Relaxed structures from a DFT study of N on O's site in amorphous In-Ga oxide (In:Ga = 1:1)

They can include metastable forms and reference structures, such as a clean host or a free molecule. Learned potentials proposed many of the starting structures, and made any amorphous part.

A periodic cell (Ga36In36NO107, charge +1), relaxed in r2SCAN:
180
Lattice="13.1634 0 0 0 13.1634 0 0 0 13.1634" pbc="T T T"
In 8.67 6.75 0.133
O 11.758 10.685 0.339
O 11.775 3.139 0.405
In 0.687 10.147 0.441
Ga 8.566 12.175 0.46
Ga 2.13 0.444 0.63
O 7.543 5.082 0.69
O 2.598 9.238 0.683
O 6.727 12.568 0.74
O 10.321 5.521 0.881
O 10.322 8.137 0.885
O 10.153 0.078 1.017
O 1.48 12.017 1.118
O 3.877 0.726 1.247
O 6.103 2.681 1.207
O 1.14 1.875 1.257
O 9.325 2.801 1.365
Ga 5.421 5.409 1.55
In 2.708 7.372 1.66
Ga 5.911 8.548 1.67
In 4.882 11.974 1.679
Ga 4.439 2.352 1.909
Ga 10.819 3.822 1.934
O 3.916 4.157 1.892
O 4.762 7.135 1.906
O 7.591 7.722 1.905
O 9.097 11.095 1.87
Ga 11.086 6.769 2.147
In 11.23 11.544 2.247
Ga 9.727 1.102 2.496
In 9.06 9.204 2.5
O 5.648 10.147 2.546
In 7.632 3.409 2.61
O 1.725 5.76 2.577
O 0.296 10.177 2.613
O 7.965 1.248 2.856
O 11.801 5.119 2.881
O 12.748 12.744 2.934
Ga 1.241 11.823 3.011
In 0.109 1.588 3.07
O 11.148 2.258 3.122
O 6.498 5.245 3.056
O 3.208 11.49 3.118
Ga 2.598 4.23 3.204
O 12.592 7.503 3.253
O 9.744 7.368 3.404
Ga 7.979 6.338 3.464
Ga 0.203 5.754 3.587
O 2.437 8.347 3.553
O 4.064 2.135 3.699
O 0.986 3.439 3.719
O 9.112 4.781 3.7
O 5.55 12.572 3.791
Ga 0.649 8.911 3.908
O 10.672 10.095 3.858
O 10.158 12.987 3.93
Ga 3.253 9.936 4.102
O 1.736 0.245 4.193
O 7.736 9.555 4.173
Ga 6.315 10.813 4.264
O 6.71 2.92 4.492
In 3.776 0.184 4.601
In 7.169 0.68 4.629
O 3.557 4.538 4.748
Ga 4.995 3.365 4.95
In 10.98 8.27 4.983
O 1.617 10.377 4.95
In 10.76 1.443 5.179
O 12.791 1.509 5.249
O 7.568 7.033 5.197
O 4.777 9.921 5.162
In 9.575 11.39 5.22
Ga 9.907 4.941 5.415
O 0.77 5.563 5.375
O 7.551 11.854 5.352
O 12.968 8.542 5.678
In 0.317 3.454 5.787
Ga 8.032 8.737 5.786
O 8.794 1.531 5.941
O 11.08 3.533 5.94
O 11.023 6.374 5.896
Ga 1.094 0.422 5.97
O 4.792 1.734 6.131
O 4.784 6.888 6.207
In 3.007 5.742 6.319
O 9.664 9.41 6.345
N 6.149 1.226 6.459
O 5.684 4.392 6.517
O 8.417 4.861 6.526
Ga 6.757 5.944 6.48
Ga 4.973 8.643 6.515
O 0.04 12.275 6.624
O 1.629 2.063 6.724
In 0.49 10.257 6.715
O 3.018 12.857 6.706
In 7.423 3.047 6.793
O 10.32 12.739 6.866
In 12.903 6.573 6.983
O 6.735 9.072 7.018
O 1.785 6.875 7.61
Ga 9.212 0.83 7.663
In 3.391 1.748 7.76
O 3.169 4.216 7.847
O 13.091 4.35 7.763
Ga 6.158 0.111 7.978
O 4.147 9.251 8.034
O 5.532 11.563 8.029
In 11.171 3.472 8.109
In 3.385 11.263 8.134
O 12.039 10.303 8.226
O 9.255 2.582 8.303
O 6.585 6.329 8.306
In 11.936 12.507 8.26
Ga 6.652 10.19 8.514
O 1.569 10.257 8.467
O 7.845 0.241 8.732
O 11.714 1.507 8.656
In 5.051 4.915 8.67
O 12.28 7.479 8.747
O 6.763 3.425 8.892
In 10.154 9.779 8.916
O 5.031 1.159 8.994
O 9.427 7.819 9.018
In 1.349 3.683 9.18
O 8.286 10.59 9.152
O 10.388 4.996 9.292
Ga 2.147 6.744 9.394
O 2.412 1.955 9.579
Ga 10.826 6.759 9.59
O 4.015 6.703 9.685
Ga 4.454 8.486 9.714
O 0.282 12.979 9.705
In 0.133 9.376 9.811
O 10.494 11.969 9.834
In 8.619 3.789 9.941
In 7.651 7.204 9.888
O 6.279 8.891 9.877
O 3.287 12.201 10.029
Ga 5.76 2.415 10.156
Ga 12.53 1.321 10.335
O 4.546 3.802 10.414
O 1.839 5.244 10.4
In 8.445 12.325 10.464
O 1.226 7.806 10.577
O 0.013 2.958 10.783
Ga 1.592 12.269 10.763
O 3.634 9.54 10.88
O 11.357 9.486 10.894
O 6.345 11.653 10.852
O 7.768 5.419 10.984
Ga 3.133 1.838 11.256
Ga 4.693 12.322 11.257
O 9.994 3.311 11.421
O 0.586 10.871 11.449
O 6.994 2.829 11.546
O 10.859 6.81 11.481
O 4.88 1.068 11.578
In 11.544 11.594 11.653
O 11.69 0.549 11.78
In 3.452 5.028 11.804
O 8.096 8.041 11.815
In 7.075 9.846 11.774
O 2.002 0.502 11.953
O 8.486 0.541 12.148
In 11.199 4.817 12.155
Ga 0.872 6.839 12.157
O 8.809 11.019 12.157
Ga 6.778 4.527 12.288
O 2.675 3.171 12.426
Ga 11.31 8.446 12.464
O 0.011 5.265 12.568
Ga 3.873 9.707 12.641
In 10.233 1.728 12.746
O 5.209 5.294 12.837
In 0.619 3.239 12.866
O 2.52 6.536 12.905
O 4.124 11.554 12.855
In 6.634 1.254 12.968
O 13.063 8.177 13.033
O 5.613 9.124 13.092

A periodic cell (Ga36In36NO107, charge +1), relaxed in HSE06:
180
Lattice="13.1634 0 0 0 13.1634 0 0 0 13.1634" pbc="T T T"
In 8.632 6.802 0.154
O 11.733 3.16 0.391
O 11.809 10.773 0.374
In 0.689 10.144 0.464
Ga 8.534 12.193 0.468
Ga 2.118 0.468 0.619
O 7.463 5.164 0.633
O 2.589 9.218 0.638
O 6.717 12.632 0.779
O 10.267 5.55 0.875
O 10.333 8.151 0.865
O 10.117 0.114 1.019
O 1.524 12.016 1.098
O 1.079 1.873 1.208
O 3.851 0.745 1.279
O 6.12 2.662 1.273
O 9.292 2.826 1.39
Ga 5.472 5.4 1.515
In 2.735 7.367 1.641
Ga 5.91 8.562 1.653
In 4.869 11.999 1.679
Ga 10.788 3.849 1.927
O 3.949 4.141 1.947
O 4.787 7.124 1.867
O 7.601 7.764 1.886
O 9.106 11.116 1.86
Ga 4.46 2.34 1.979
Ga 11.078 6.794 2.128
In 11.218 11.593 2.252
Ga 9.726 1.126 2.502
In 9.061 9.236 2.503
O 5.628 10.166 2.512
O 1.735 5.782 2.599
O 0.344 10.201 2.643
In 7.621 3.395 2.69
O 11.826 5.151 2.807
O 12.767 12.781 2.879
O 7.997 1.282 2.958
In 0.091 1.617 3.042
O 6.546 5.252 3.034
Ga 1.256 11.853 2.97
O 11.15 2.289 3.109
O 3.205 11.495 3.141
Ga 2.607 4.264 3.219
O 12.589 7.532 3.252
O 9.743 7.391 3.383
Ga 8.003 6.345 3.473
O 2.45 8.359 3.511
Ga 0.192 5.794 3.576
O 1.024 3.407 3.718
O 9.133 4.789 3.717
O 4.085 2.083 3.761
O 10.672 10.124 3.831
O 5.543 12.568 3.812
Ga 0.675 8.923 3.928
O 10.205 13.015 3.939
O 7.685 9.514 4.127
Ga 3.261 9.929 4.105
O 1.728 0.21 4.211
Ga 6.316 10.808 4.232
In 3.763 0.14 4.626
O 6.68 2.926 4.55
In 7.151 0.663 4.676
O 3.527 4.511 4.794
Ga 4.955 3.326 5.023
In 10.981 8.288 4.962
O 1.666 10.293 5.027
O 4.798 9.908 5.139
In 10.739 1.514 5.155
O 12.773 1.537 5.243
O 7.586 7.018 5.204
In 9.614 11.416 5.229
O 7.586 11.831 5.292
Ga 9.894 4.956 5.443
O 0.74 5.554 5.355
O 12.947 8.556 5.678
Ga 8.031 8.742 5.746
In 0.399 3.442 5.782
Ga 1.018 0.415 5.933
O 11.056 3.543 5.946
O 11.017 6.392 5.88
O 8.802 1.513 5.965
O 4.803 1.7 6.208
O 4.798 6.9 6.172
In 3.025 5.78 6.328
O 9.659 9.414 6.263
N 6.149 1.213 6.5
O 5.666 4.389 6.548
O 8.392 4.849 6.528
Ga 6.745 5.937 6.48
Ga 5 8.647 6.497
O 0.041 12.249 6.643
O 1.673 1.996 6.704
In 0.502 10.233 6.745
O 3.072 12.768 6.732
In 7.414 3.035 6.803
O 10.315 12.699 6.899
In 12.896 6.575 6.953
O 6.757 9.072 7.004
O 1.765 6.905 7.582
Ga 9.248 0.831 7.682
O 13.114 4.287 7.735
In 3.369 1.506 7.794
O 3.133 4.328 7.864
Ga 6.202 0.087 8.013
O 4.158 9.222 8.018
O 5.569 11.539 8.044
In 11.188 3.451 8.093
In 3.419 11.201 8.165
O 9.258 2.588 8.299
O 6.564 6.33 8.301
O 12.044 10.282 8.27
In 11.928 12.472 8.274
Ga 6.694 10.172 8.507
O 1.577 10.251 8.487
O 7.89 0.218 8.75
O 11.66 1.468 8.653
In 5.037 4.906 8.665
O 12.296 7.434 8.733
O 6.761 3.408 8.894
O 5.06 1.108 9.032
O 9.449 7.83 9.033
In 1.399 3.687 9.148
In 10.183 9.787 9.051
O 10.387 4.977 9.248
O 8.306 10.574 9.192
Ga 2.135 6.736 9.365
O 2.441 1.959 9.566
Ga 10.836 6.729 9.553
O 3.996 6.707 9.674
Ga 4.467 8.47 9.705
O 0.267 12.978 9.71
In 0.159 9.382 9.835
In 8.623 3.792 9.915
In 7.662 7.204 9.858
O 6.289 8.878 9.857
O 10.51 11.944 9.893
O 3.29 12.203 10.02
Ga 5.752 2.419 10.153
Ga 12.506 1.321 10.319
O 4.531 3.797 10.398
O 1.821 5.248 10.386
In 8.446 12.32 10.494
O 1.222 7.795 10.566
O 0.033 2.939 10.735
Ga 1.596 12.278 10.753
O 7.737 5.412 10.913
O 3.667 9.547 10.862
O 11.384 9.492 10.93
O 6.343 11.658 10.86
Ga 3.131 1.847 11.258
Ga 4.698 12.339 11.257
O 9.963 3.334 11.426
O 10.865 6.794 11.445
O 0.597 10.883 11.451
O 4.867 1.078 11.6
O 6.962 2.843 11.554
In 11.602 11.625 11.683
O 11.669 0.58 11.777
In 3.416 5.02 11.787
O 8.087 8.035 11.79
In 7.06 9.836 11.753
O 2.015 0.499 11.942
Ga 0.861 6.829 12.146
O 8.466 0.555 12.152
Ga 6.747 4.567 12.228
In 11.154 4.833 12.177
O 8.751 11.023 12.183
O 2.628 3.179 12.399
Ga 11.314 8.388 12.437
O 13.138 5.26 12.532
Ga 3.877 9.722 12.625
In 10.204 1.747 12.743
In 0.574 3.24 12.819
O 5.157 5.245 12.815
O 2.487 6.504 12.915
O 4.145 11.559 12.855
In 6.624 1.293 12.976
O 13.06 8.179 13.02
O 5.61 9.124 13.073

A periodic cell (Ga36In36NO107, net moment 1 μB), relaxed in r2SCAN:
180
Lattice="13.1634 0 0 0 13.1634 0 0 0 13.1634" pbc="T T T"
In 8.676 6.749 0.134
O 11.78 3.136 0.403
O 11.773 10.681 0.357
In 0.699 10.123 0.459
Ga 8.566 12.172 0.489
Ga 2.113 0.442 0.622
O 7.515 5.093 0.683
O 2.601 9.204 0.695
O 6.727 12.578 0.755
O 10.316 5.515 0.884
O 10.341 8.128 0.894
O 10.169 0.073 1.032
O 1.456 12.018 1.104
O 3.873 0.757 1.186
O 6.116 2.689 1.159
O 1.143 1.885 1.263
O 9.32 2.799 1.372
Ga 5.487 5.463 1.497
Ga 4.39 2.457 1.725
O 3.95 4.289 1.747
In 2.731 7.322 1.68
Ga 5.934 8.582 1.665
In 4.856 12.014 1.681
Ga 10.816 3.81 1.938
O 4.797 7.168 1.9
O 7.606 7.74 1.87
O 9.105 11.1 1.896
Ga 11.113 6.755 2.154
In 11.248 11.549 2.263
Ga 9.737 1.099 2.509
O 1.751 5.691 2.547
In 9.069 9.197 2.499
O 5.665 10.195 2.517
In 7.601 3.393 2.629
O 0.293 10.162 2.62
O 7.979 1.25 2.874
O 11.804 5.097 2.877
O 12.78 12.747 2.943
O 6.531 5.265 3.046
Ga 1.253 11.81 3.016
In 0.145 1.594 3.095
O 11.169 2.247 3.113
O 3.178 11.456 3.061
Ga 2.681 4.14 3.179
O 12.618 7.455 3.253
O 9.748 7.346 3.399
O 3.803 2.369 3.471
Ga 8.01 6.321 3.484
Ga 0.247 5.658 3.572
O 2.44 8.33 3.565
O 0.973 3.481 3.746
O 9.118 4.745 3.725
O 5.475 12.641 3.782
Ga 0.646 8.878 3.905
O 10.675 10.074 3.853
O 10.206 12.967 3.919
O 7.687 9.494 4.138
Ga 3.239 9.945 4.097
O 1.743 0.246 4.247
Ga 6.302 10.815 4.226
O 6.565 2.866 4.443
In 3.766 0.424 4.551
In 7.133 0.686 4.623
O 3.589 4.693 4.689
O 1.608 10.369 4.949
Ga 4.9 3.411 4.998
In 10.973 8.256 4.987
O 4.775 9.925 5.141
In 10.805 1.443 5.164
O 12.821 1.505 5.245
O 7.593 7.017 5.216
In 9.592 11.392 5.213
O 7.56 11.829 5.233
Ga 9.912 4.92 5.437
O 0.768 5.574 5.392
O 12.955 8.543 5.676
In 0.323 3.457 5.825
Ga 8.02 8.742 5.768
O 8.879 1.582 5.881
O 4.331 1.905 5.946
O 11.124 3.546 5.948
O 11 6.376 5.92
Ga 1.097 0.406 6.05
O 4.787 6.912 6.227
In 2.967 5.814 6.287
O 9.65 9.413 6.325
O 5.684 4.409 6.525
O 8.408 4.839 6.529
Ga 6.761 5.951 6.495
Ga 4.972 8.667 6.51
N 6.502 1.102 6.582
O 13.13 12.261 6.598
In 0.481 10.259 6.714
In 7.389 3.045 6.796
O 2.915 12.843 6.804
O 1.469 2.055 6.937
O 10.256 12.693 6.897
In 12.887 6.573 6.991
O 6.737 9.086 7.014
Ga 9.155 0.841 7.621
O 1.759 6.939 7.612
In 3.385 1.661 7.739
O 3.126 4.323 7.83
O 13.071 4.391 7.79
O 4.142 9.258 8.036
Ga 6.222 0.071 8.075
In 11.178 3.454 8.117
O 5.541 11.546 8.078
O 12.03 10.287 8.231
In 3.374 11.258 8.159
O 9.252 2.585 8.286
O 6.58 6.336 8.318
In 11.902 12.494 8.266
O 1.554 10.248 8.473
Ga 6.658 10.166 8.536
O 11.703 1.489 8.675
In 5.018 4.931 8.651
O 7.912 0.243 8.844
O 12.262 7.484 8.757
O 6.762 3.459 8.895
O 5.054 1.155 8.989
O 9.423 7.806 9.024
In 10.161 9.763 8.951
In 1.377 3.653 9.126
O 8.286 10.557 9.2
O 10.394 4.981 9.298
Ga 2.136 6.705 9.384
O 2.473 1.962 9.582
Ga 10.82 6.742 9.597
O 4.001 6.705 9.684
Ga 4.434 8.482 9.717
O 0.281 12.954 9.7
In 0.135 9.35 9.806
In 8.629 3.768 9.935
In 7.648 7.192 9.899
O 6.263 8.874 9.888
O 10.52 11.926 9.872
Ga 5.762 2.431 10.134
O 3.292 12.196 10.051
Ga 12.549 1.306 10.337
O 4.549 3.81 10.405
O 1.844 5.206 10.397
In 8.489 12.303 10.511
O 1.222 7.777 10.573
O 0.054 2.934 10.774
Ga 1.593 12.26 10.769
O 3.624 9.539 10.889
O 11.37 9.468 10.911
O 6.356 11.659 10.879
O 7.837 5.415 10.997
Ga 3.148 1.832 11.263
Ga 4.699 12.316 11.275
O 10.01 3.285 11.414
O 7.003 2.829 11.526
O 10.858 6.797 11.488
O 0.599 10.854 11.458
O 4.889 1.062 11.581
In 11.592 11.582 11.671
O 11.713 0.54 11.791
In 3.463 5.025 11.809
O 8.103 8.041 11.813
In 7.076 9.842 11.774
O 1.982 0.511 11.944
O 8.509 0.532 12.179
In 11.194 4.804 12.159
Ga 0.88 6.827 12.16
O 8.806 11.002 12.198
Ga 6.786 4.533 12.258
O 2.713 3.155 12.46
Ga 11.319 8.426 12.472
O 0.009 5.255 12.564
Ga 3.867 9.699 12.652
In 10.253 1.718 12.76
O 5.251 5.391 12.753
In 6.65 1.246 12.946
In 0.632 3.238 12.854
O 2.526 6.531 12.902
O 4.109 11.548 12.864
O 13.069 8.161 13.04
O 5.613 9.133 13.086

A periodic cell (Ga36In36NO107, net moment 1 μB), relaxed in HSE06:
180
Lattice="13.1634 0 0 0 13.1634 0 0 0 13.1634" pbc="T T T"
In 8.652 6.798 0.154
O 11.751 3.151 0.392
O 11.814 10.752 0.385
In 0.698 10.117 0.479
Ga 8.537 12.187 0.497
Ga 2.103 0.46 0.612
O 7.474 5.157 0.623
O 2.59 9.183 0.66
O 6.716 12.632 0.782
O 10.284 5.54 0.886
O 10.351 8.137 0.88
O 10.136 0.101 1.031
O 1.492 12.015 1.084
O 3.854 0.773 1.207
O 1.098 1.881 1.23
O 6.136 2.671 1.207
O 9.305 2.82 1.397
Ga 5.513 5.455 1.473
In 2.751 7.318 1.672
Ga 5.933 8.595 1.653
In 4.845 12.033 1.681
Ga 4.416 2.449 1.777
O 3.973 4.273 1.787
O 7.615 7.783 1.849
Ga 10.805 3.827 1.936
O 4.815 7.161 1.874
O 9.115 11.111 1.882
Ga 11.108 6.773 2.147
In 11.238 11.584 2.267
Ga 9.743 1.115 2.513
In 9.065 9.223 2.508
O 5.656 10.215 2.489
O 1.769 5.707 2.579
O 0.332 10.178 2.644
In 7.6 3.378 2.684
O 11.828 5.118 2.829
O 8.009 1.277 2.947
O 12.797 12.77 2.893
O 6.579 5.263 3.014
Ga 1.265 11.831 2.977
In 0.142 1.606 3.086
O 11.176 2.265 3.105
O 3.175 11.457 3.073
Ga 2.69 4.158 3.2
O 12.618 7.474 3.254
O 9.745 7.362 3.385
O 3.822 2.351 3.511
Ga 8.035 6.317 3.499
O 2.447 8.34 3.534
Ga 0.244 5.693 3.569
O 0.998 3.455 3.745
O 9.138 4.749 3.745
O 10.673 10.094 3.831
O 5.464 12.648 3.796
Ga 0.664 8.89 3.925
O 10.24 12.983 3.925
O 7.641 9.461 4.104
Ga 3.237 9.945 4.102
Ga 6.296 10.811 4.2
O 1.741 0.219 4.259
O 6.554 2.862 4.486
In 3.756 0.419 4.558
In 7.124 0.67 4.647
O 3.573 4.661 4.734
Ga 4.877 3.372 5.047
In 10.971 8.27 4.975
O 1.641 10.3 5.014
In 10.802 1.492 5.141
O 4.787 9.916 5.119
O 12.812 1.506 5.239
O 7.6 7.005 5.22
In 9.616 11.409 5.219
O 7.585 11.814 5.17
O 0.748 5.559 5.383
Ga 9.916 4.929 5.46
O 12.933 8.553 5.678
Ga 8.008 8.745 5.737
In 0.359 3.442 5.818
O 8.903 1.564 5.898
O 11 6.389 5.907
Ga 1.071 0.384 6.041
O 4.342 1.851 5.983
O 11.125 3.553 5.954
O 4.785 6.923 6.212
O 9.638 9.411 6.25
In 2.976 5.834 6.296
O 5.682 4.402 6.544
O 8.399 4.827 6.526
Ga 6.758 5.941 6.494
Ga 4.983 8.674 6.498
N 6.55 1.084 6.614
O 13.122 12.238 6.617
In 0.478 10.24 6.74
In 7.392 3.039 6.803
O 2.902 12.794 6.829
O 1.491 2.022 6.907
O 10.235 12.643 6.938
In 12.882 6.564 6.975
O 6.744 9.096 7
Ga 9.17 0.831 7.633
O 1.743 6.944 7.594
In 3.371 1.558 7.75
O 13.087 4.348 7.776
O 3.116 4.386 7.842
O 4.146 9.259 8.021
Ga 6.245 0.062 8.112
In 11.194 3.43 8.108
O 5.556 11.542 8.085
In 3.379 11.232 8.174
O 9.264 2.577 8.289
O 6.574 6.341 8.307
O 12.023 10.269 8.272
In 11.889 12.466 8.279
O 1.552 10.237 8.487
Ga 6.681 10.166 8.526
In 5.016 4.94 8.646
O 11.684 1.461 8.673
O 12.277 7.446 8.75
O 7.936 0.229 8.865
O 6.771 3.451 8.891
O 5.067 1.149 8.998
O 9.444 7.819 9.043
In 1.402 3.663 9.117
In 10.179 9.774 9.072
O 8.296 10.552 9.221
O 10.393 4.966 9.255
Ga 2.131 6.706 9.365
O 2.489 1.975 9.568
Ga 10.828 6.717 9.569
O 3.991 6.722 9.655
Ga 4.442 8.486 9.702
O 0.259 12.938 9.718
In 0.149 9.348 9.822
In 8.638 3.774 9.912
In 7.658 7.2 9.872
O 6.27 8.87 9.867
O 10.527 11.908 9.927
O 3.291 12.191 10.05
Ga 5.756 2.448 10.124
Ga 12.535 1.301 10.329
O 4.55 3.828 10.388
O 1.843 5.213 10.386
In 8.486 12.298 10.536
O 1.218 7.767 10.569
O 0.068 2.914 10.749
Ga 1.594 12.255 10.764
O 7.802 5.412 10.924
O 3.646 9.54 10.882
O 11.391 9.47 10.944
O 6.347 11.658 10.881
Ga 3.139 1.827 11.257
Ga 4.698 12.322 11.278
O 9.981 3.312 11.427
O 6.971 2.844 11.531
O 10.862 6.78 11.462
O 0.606 10.852 11.462
O 4.875 1.064 11.586
In 11.642 11.608 11.695
O 11.692 0.564 11.79
In 3.435 5.01 11.802
O 8.09 8.035 11.793
In 7.057 9.832 11.758
O 1.988 0.502 11.935
O 8.491 0.546 12.179
Ga 6.767 4.572 12.205
In 11.161 4.817 12.187
Ga 0.875 6.817 12.156
O 8.746 11.006 12.218
O 2.675 3.154 12.43
O 13.15 5.246 12.531
Ga 11.324 8.375 12.452
Ga 3.866 9.706 12.645
O 5.211 5.352 12.741
In 10.228 1.733 12.755
In 0.6 3.234 12.825
In 6.639 1.275 12.942
O 2.501 6.496 12.918
O 4.125 11.549 12.868
O 13.067 8.158 13.033
O 5.608 9.134 13.074

A periodic cell (Ga36In36NO107, charge -1), relaxed in r2SCAN:
180
Lattice="13.1634 0 0 0 13.1634 0 0 0 13.1634" pbc="T T T"
In 8.701 6.782 0.119
O 11.809 10.696 0.314
O 11.774 3.182 0.399
In 0.756 10.168 0.478
Ga 8.537 12.211 0.506
Ga 2.254 0.545 0.672
O 7.529 5.166 0.665
O 2.627 9.189 0.73
O 6.665 12.498 0.662
O 10.339 5.565 0.863
O 10.353 8.182 0.886
O 10.199 0.089 1.064
O 6.202 2.799 1.091
O 1.544 12.095 1.112
O 4.048 0.794 1.234
O 1.14 1.9 1.278
O 9.319 2.842 1.403
Ga 5.539 5.37 1.534
In 2.775 7.283 1.705
Ga 5.925 8.54 1.696
In 4.846 12.002 1.685
Ga 10.823 3.848 1.947
O 4.078 4.2 1.92
O 4.837 7.095 1.939
O 7.626 7.744 1.879
O 9.093 11.133 1.898
Ga 4.695 2.404 2.136
Ga 11.139 6.801 2.149
In 11.225 11.572 2.2
Ga 9.705 1.112 2.536
O 1.787 5.634 2.526
In 9.069 9.233 2.5
O 5.6 10.162 2.516
O 0.34 10.19 2.626
O 7.889 1.078 2.668
In 7.691 3.329 2.75
O 11.812 5.15 2.856
O 12.732 12.762 2.87
Ga 1.227 11.862 2.99
In 0.075 1.607 3.099
O 11.164 2.284 3.082
O 6.61 5.205 3.088
O 3.165 11.501 3.131
Ga 2.631 4.017 3.166
O 12.675 7.475 3.236
O 3.364 2.223 3.449
O 9.79 7.424 3.391
Ga 8.025 6.368 3.45
Ga 0.276 5.639 3.554
O 2.459 8.328 3.565
O 0.828 3.542 3.733
O 9.179 4.867 3.692
O 5.955 2.539 3.799
O 10.687 10.144 3.84
O 5.458 12.62 3.822
Ga 0.666 8.889 3.915
O 10.156 13.076 3.998
O 7.638 9.464 4.091
Ga 3.232 9.95 4.115
Ga 6.278 10.812 4.206
O 1.616 0.193 4.268
In 3.669 0.336 4.552
In 7.154 0.702 4.572
O 3.484 4.559 4.748
O 8.707 2.429 4.95
Ga 4.816 3.32 5.042
In 10.972 8.312 4.985
O 1.617 10.321 5.006
O 4.771 9.9 5.148
O 7.566 11.805 5.148
In 10.623 1.637 5.194
O 7.583 7.051 5.187
In 9.598 11.459 5.202
O 12.687 1.534 5.263
Ga 9.912 4.98 5.426
O 0.781 5.614 5.394
O 12.938 8.573 5.693
Ga 8.007 8.782 5.741
In 0.262 3.488 5.809
O 4.461 1.74 5.937
O 11.015 6.433 5.912
Ga 0.964 0.442 6.027
O 11.145 3.646 6.005
O 4.793 6.871 6.214
O 5.84 4.297 6.32
In 2.949 5.79 6.283
O 9.636 9.474 6.286
Ga 6.759 5.951 6.444
Ga 4.985 8.637 6.508
O 8.466 4.976 6.594
O 13.032 12.292 6.629
N 7.246 0.99 6.683
In 0.436 10.305 6.73
O 1.46 2.082 6.846
In 7.577 3.094 6.761
O 2.835 12.83 6.782
O 10.153 12.979 6.87
In 12.896 6.615 6.981
O 6.738 9.094 7.013
O 1.784 6.922 7.627
Ga 8.834 0.772 7.739
In 3.342 1.679 7.668
O 3.22 4.261 7.797
O 13.112 4.423 7.809
Ga 6.235 0.164 7.994
O 4.175 9.275 8.034
O 5.545 11.625 7.997
In 3.373 11.273 8.124
O 9.302 2.557 8.179
In 11.222 3.476 8.157
O 6.543 6.306 8.276
O 11.994 10.367 8.252
In 11.81 12.604 8.28
O 1.556 10.236 8.457
Ga 6.651 10.236 8.512
O 11.842 1.566 8.724
In 5.047 4.875 8.682
O 12.258 7.531 8.746
O 5.035 1.237 8.84
O 6.785 3.463 8.859
O 9.42 7.844 9.039
In 10.149 9.806 8.994
O 8.312 10.725 9.02
In 1.386 3.654 9.144
O 7.733 0.449 9.219
O 10.402 5.003 9.315
Ga 2.172 6.728 9.401
O 2.419 1.913 9.546
Ga 10.827 6.776 9.601
O 4.043 6.701 9.677
Ga 4.489 8.48 9.701
O 6.319 8.886 9.84
In 0.151 9.375 9.802
O 0.211 12.89 9.825
In 8.637 3.738 9.925
In 7.641 7.161 9.863
O 10.491 11.995 9.906
O 3.308 12.173 10.034
Ga 5.834 2.358 10.099
Ga 12.604 1.34 10.402
O 4.54 3.694 10.409
O 1.909 5.205 10.375
O 1.219 7.778 10.573
In 8.447 12.286 10.591
O 0.08 2.98 10.815
O 6.316 11.538 10.827
Ga 1.643 12.289 10.815
O 3.65 9.485 10.896
O 11.397 9.524 10.904
O 7.803 5.387 10.957
Ga 3.204 1.885 11.206
Ga 4.709 12.281 11.272
O 10.032 3.287 11.401
O 4.941 1.03 11.489
O 7.048 2.807 11.5
O 10.89 6.846 11.487
O 0.683 10.845 11.493
In 11.704 11.655 11.631
O 11.731 0.596 11.843
In 3.486 5.008 11.82
O 8.099 8.028 11.777
In 7.043 9.804 11.815
O 2.1 0.53 11.972
In 11.21 4.833 12.15
Ga 0.899 6.861 12.187
O 8.757 10.976 12.23
O 8.502 0.53 12.28
Ga 6.807 4.491 12.286
O 2.693 3.166 12.421
Ga 11.352 8.502 12.485
O 0.029 5.285 12.557
Ga 3.87 9.666 12.659
In 10.242 1.744 12.799
O 5.255 5.336 12.771
In 0.645 3.263 12.891
O 2.553 6.538 12.904
O 4.099 11.517 12.853
In 6.607 1.253 12.997
O 13.097 8.204 13.05
O 5.599 9.065 13.108
